Relaxed crystal structures

Ni5Rh6 (P-1), relaxed in r2SCAN:
{"group": "P-1", "cell": {"a": 4.517, "b": 5.809, "c": 5.828, "alpha": 107.37, "beta": 104.71, "gamma": 96.9}, "sites": [["Ni", "1a", 0, 0, 0], ["Ni", "2i", 0.2735, 0.4506, 0.0946], ["Ni", "2i", 0.3638, 0.2784, 0.4505], ["Rh", "2i", 0.0912, 0.8173, 0.3576], ["Rh", "2i", 0.1825, 0.635, 0.7306], ["Rh", "2i", 0.4565, 0.0941, 0.8177]]}

Co6Ni5 (P-1), relaxed in r2SCAN:
{"group": "P-1", "cell": {"a": 4.241, "b": 5.571, "c": 5.556, "alpha": 107.5, "beta": 105.39, "gamma": 98.78}, "sites": [["Ni", "1a", 0, 0, 0], ["Ni", "2i", 0.2725, 0.4556, 0.0917], ["Ni", "2i", 0.3631, 0.2724, 0.4521], ["Co", "2i", 0.0904, 0.8201, 0.3636], ["Co", "2i", 0.183, 0.6357, 0.7274], ["Co", "2i", 0.4522, 0.093, 0.8136]]}

Rh6Pd5 (P-1), relaxed in r2SCAN:
{"group": "P-1", "cell": {"a": 4.726, "b": 6.076, "c": 6.081, "alpha": 107.29, "beta": 105.07, "gamma": 97.34}, "sites": [["Pd", "1a", 0, 0, 0], ["Pd", "2i", 0.2714, 0.4562, 0.0879], ["Pd", "2i", 0.3646, 0.271, 0.4584], ["Rh", "2i", 0.0888, 0.8175, 0.3693], ["Rh", "2i", 0.1818, 0.6387, 0.7233], ["Rh", "2i", 0.453, 0.0844, 0.8187]]}

Co6Pd5 (P-1), relaxed in r2SCAN:
{"group": "P-1", "cell": {"a": 4.859, "b": 5.202, "c": 6.274, "alpha": 104.64, "beta": 110.19, "gamma": 88.54}, "sites": [["Pd", "1a", 0, 0, 0], ["Pd", "2i", 0.2876, 0.4778, 0.0929], ["Pd", "2i", 0.3755, 0.2463, 0.4605], ["Co", "2i", 0.0523, 0.8069, 0.3626], ["Co", "2i", 0.1717, 0.6394, 0.7072], ["Co", "2i", 0.4331, 0.0708, 0.8279]]}

Co6Pd5 (P-1), no spin, relaxed in r2SCAN:
{"group": "P-1", "cell": {"a": 4.574, "b": 5.653, "c": 5.827, "alpha": 106.94, "beta": 106.34, "gamma": 95.5}, "sites": [["Pd", "1a", 0, 0, 0], ["Pd", "2i", 0.274, 0.4626, 0.0853], ["Pd", "2i", 0.3707, 0.2571, 0.4613], ["Co", "2i", 0.0751, 0.8162, 0.3798], ["Co", "2i", 0.1767, 0.6376, 0.7112], ["Co", "2i", 0.4368, 0.0752, 0.8225]]}

Ni5Ir6 (P-1), relaxed in r2SCAN:
{"group": "P-1", "cell": {"a": 4.503, "b": 5.84, "c": 5.845, "alpha": 107.31, "beta": 104.25, "gamma": 96.26}, "sites": [["Ni", "1a", 0, 0, 0], ["Ni", "2i", 0.2728, 0.4525, 0.0907], ["Ni", "2i", 0.3649, 0.2789, 0.4571], ["Ir", "2i", 0.0906, 0.8139, 0.3587], ["Ir", "2i", 0.1818, 0.6365, 0.7297], ["Ir", "2i", 0.4569, 0.0891, 0.818]]}
